Computed properties of Mg2Br3I (P-6m2)

The formula and the starting structure were drawn at random, so another structure may well be more stable.

We optimised the atoms and lattice with plane-wave LDA in VASP, keeping the symmetry. We then ran TPSS (VASP) on the result. For comparison we relaxed it with the machine-learned potential PET-MAD-S 1.6 and PBE (GPAW).

Computing times, on virtual CPUs of a shared server
Method | k-points | One run
LDA (VASP) | 7×7×3 | not given
PBE (GPAW) | 7×7×3 | 60 s on 2 CPUs
TPSS (VASP) | 7×7×3 | not given
PET-MAD-S 1.6 | n/a | under 1 s on 1 CPU
One run is the wall time to compute the 6-atom cell from scratch, at fixed geometry with those k-points, plus any analysis of its bands, orbitals and charges, which differs between methods.

A machine-learned potential finds that this structure, once disturbed, distorts and gains at least 111 meV per atom. Spin-orbit coupling is left out of the properties listed below, though the crystal holds I. The formation energy's elemental references include the Br2 molecule and the I2 molecule.

Property | LDA | PET-MAD-S 1.6 | TPSS | PBE
Band gap (eV) | 1.50 | n/a | 2.07 | 1.51
Formation energy (eV/atom) | −1.456 | −1.473 | n/a | n/a
Volume per atom (Å³) | 31.18 | 32.98 | n/a | 34.05
Harmonic-mean electron mass (m_e) | 0.263 | n/a | 0.299 | n/a
Harmonic-mean hole mass (m_e) | 1.67 | n/a | 1.88 | n/a
Highest TO phonon at Γ (cm⁻¹) | 298 | 289 | n/a | n/a

In LDA the gap is direct; the valence edge is mainly I p.

At 0 K, LDA finds no imaginary vibration at the zone centre, though PET-MAD-S 1.6 finds almost no stiffness against one strain.

The crystal is hexagonal, P-6m2 (No. 187), with a = 4.529 Å, c = 10.533 Å. Its sites are Mg 2i (2/3, 1/3, 0.2393); Br 2h (1/3, 2/3, 0.2363), 1e (2/3, 1/3, 0); I 1f (2/3, 1/3, 1/2). Mg has 4 Br at 2.52 to 2.61 and 1 I at 2.75 Å.